Relaxed structures: LaZrN2

In LaZrN2, one N atom in 14 was replaced by C or P. All runs used one cell of 28 atoms, in which the atoms and the lattice relaxed.

LaZrN2 (R-3m), relaxed in r2SCAN+rVV10:
{"group": "R-3m", "cell": {"a": 3.374, "c": 17.661}, "sites": [["La", "3a", 0, 0, 0], ["N", "6c", 0, 0, 0.235], ["Zr", "3b", 0, 0, 0.5]]}

C substituting for N in LaZrN2 (R-3m), 1 in 14, relaxed in r2SCAN:
{"group": "R3", "cell": {"a": 8.992, "c": 17.697}, "sites": [["C", "3a", 0, 0, 0.4762], ["La", "3a", 0, 0, 0.7143], ["La", "9b", 0.0492, 0.242, 0.3809], ["La", "9b", 0.1418, 0.7132, 0.7145], ["N", "3a", 0, 0, 0.9501], ["N", "9b", 0.0453, 0.2354, 0.1457], ["N", "9b", 0.0499, 0.2388, 0.616], ["N", "9b", 0.1436, 0.7126, 0.4794], ["N", "9b", 0.1453, 0.7167, 0.9501], ["Zr", "3a", 0, 0, 0.2149], ["Zr", "9b", 0.0479, 0.2381, 0.8809], ["Zr", "9b", 0.1444, 0.7136, 0.214]]}

C substituting for N in LaZrN2 (R-3m), 1 in 14, relaxed in PBEsol:
{"group": "R3", "cell": {"a": 8.909, "c": 17.551}, "sites": [["C", "3a", 0, 0, 0.476], ["La", "3a", 0, 0, 0.7142], ["La", "9b", 0.0491, 0.2421, 0.3809], ["La", "9b", 0.1419, 0.7132, 0.7145], ["N", "3a", 0, 0, 0.9504], ["N", "9b", 0.0455, 0.2358, 0.1454], ["N", "9b", 0.0499, 0.2388, 0.6163], ["N", "9b", 0.1435, 0.7128, 0.4789], ["N", "9b", 0.1448, 0.7162, 0.9504], ["Zr", "3a", 0, 0, 0.2149], ["Zr", "9b", 0.0475, 0.2379, 0.8809], ["Zr", "9b", 0.1439, 0.714, 0.2141]]}

C substituting for N in LaZrN2 (R-3m), 1 in 14, relaxed in r2SCAN+rVV10:
{"group": "R3", "cell": {"a": 8.965, "c": 17.669}, "sites": [["C", "3a", 0, 0, 0.6189], ["La", "3a", 0, 0, 0.8571], ["La", "9b", 0.0492, 0.2421, 0.5238], ["La", "9b", 0.1418, 0.7132, 0.8573], ["N", "3a", 0, 0, 0.093], ["N", "9b", 0.0453, 0.2355, 0.2886], ["N", "9b", 0.0499, 0.2389, 0.7588], ["N", "9b", 0.1436, 0.7126, 0.6222], ["N", "9b", 0.1453, 0.7166, 0.093], ["Zr", "3a", 0, 0, 0.3577], ["Zr", "9b", 0.0477, 0.238, 0.0238], ["Zr", "9b", 0.1443, 0.7138, 0.3569]]}

C substituting for N in LaZrN2 (R-3m), 1 in 14, relaxed in HSE06:
{"group": "R3", "cell": {"a": 8.958, "c": 17.603}, "sites": [["C", "3a", 0, 0, 0.5238], ["La", "3a", 0, 0, 0.2858], ["La", "9b", 0.0466, 0.8085, 0.9522], ["La", "9b", 0.1405, 0.4246, 0.2857], ["N", "3a", 0, 0, 0.0499], ["N", "9b", 0.046, 0.8102, 0.1873], ["N", "9b", 0.05, 0.8121, 0.7165], ["N", "9b", 0.1432, 0.4313, 0.521], ["N", "9b", 0.1443, 0.4277, 0.0507], ["Zr", "3a", 0, 0, 0.7851], ["Zr", "9b", 0.0469, 0.8111, 0.4527], ["Zr", "9b", 0.1431, 0.4286, 0.7858]]}

P substituting for N in LaZrN2 (R-3m), 1 in 14, relaxed in r2SCAN:
{"group": "R3", "cell": {"a": 9.075, "c": 17.865}, "sites": [["La", "3a", 0, 0, 0.7134], ["La", "9b", 0.0507, 0.2556, 0.376], ["La", "9b", 0.1409, 0.7113, 0.7162], ["N", "3a", 0, 0, 0.95], ["N", "9b", 0.0451, 0.2314, 0.147], ["N", "9b", 0.0549, 0.243, 0.6151], ["N", "9b", 0.1422, 0.7096, 0.4809], ["N", "9b", 0.1462, 0.7184, 0.9506], ["P", "3a", 0, 0, 0.4706], ["Zr", "3a", 0, 0, 0.2141], ["Zr", "9b", 0.0416, 0.2337, 0.8807], ["Zr", "9b", 0.126, 0.7128, 0.2177]]}

P substituting for N in LaZrN2 (R-3m), 1 in 14, relaxed in PBEsol:
{"group": "R3", "cell": {"a": 8.99, "c": 17.698}, "sites": [["La", "3a", 0, 0, 0.7134], ["La", "9b", 0.0509, 0.2558, 0.3762], ["La", "9b", 0.1411, 0.711, 0.716], ["N", "3a", 0, 0, 0.9503], ["N", "9b", 0.0451, 0.2322, 0.1465], ["N", "9b", 0.0545, 0.2419, 0.6154], ["N", "9b", 0.1422, 0.7095, 0.4801], ["N", "9b", 0.1466, 0.7188, 0.9512], ["P", "3a", 0, 0, 0.4705], ["Zr", "3a", 0, 0, 0.2145], ["Zr", "9b", 0.042, 0.234, 0.8807], ["Zr", "9b", 0.1268, 0.7139, 0.2176]]}

P substituting for N in LaZrN2 (R-3m), 1 in 14, relaxed in r2SCAN+rVV10:
{"group": "R3", "cell": {"a": 9.045, "c": 17.836}, "sites": [["La", "3a", 0, 0, 0.7134], ["La", "9b", 0.0509, 0.2561, 0.3761], ["La", "9b", 0.1409, 0.7112, 0.7161], ["N", "3a", 0, 0, 0.95], ["N", "9b", 0.045, 0.2317, 0.147], ["N", "9b", 0.0546, 0.2424, 0.615], ["N", "9b", 0.1423, 0.7096, 0.4808], ["N", "9b", 0.1465, 0.7184, 0.9506], ["P", "3a", 0, 0, 0.4704], ["Zr", "3a", 0, 0, 0.2143], ["Zr", "9b", 0.0417, 0.2338, 0.8806], ["Zr", "9b", 0.1268, 0.7133, 0.2177]]}

P substituting for N in LaZrN2 (R-3m), 1 in 14, relaxed in HSE06:
{"group": "R3", "cell": {"a": 9.04, "c": 17.768}, "sites": [["La", "3a", 0, 0, 0.2867], ["La", "9b", 0.0449, 0.8077, 0.9506], ["La", "9b", 0.1287, 0.4114, 0.2905], ["N", "3a", 0, 0, 0.05], ["N", "9b", 0.0431, 0.8088, 0.1858], ["N", "9b", 0.0518, 0.8131, 0.7162], ["N", "9b", 0.1451, 0.4236, 0.0515], ["N", "9b", 0.1469, 0.435, 0.5198], ["P", "3a", 0, 0, 0.5291], ["Zr", "3a", 0, 0, 0.786], ["Zr", "9b", 0.0463, 0.7925, 0.4489], ["Zr", "9b", 0.141, 0.4329, 0.786]]}
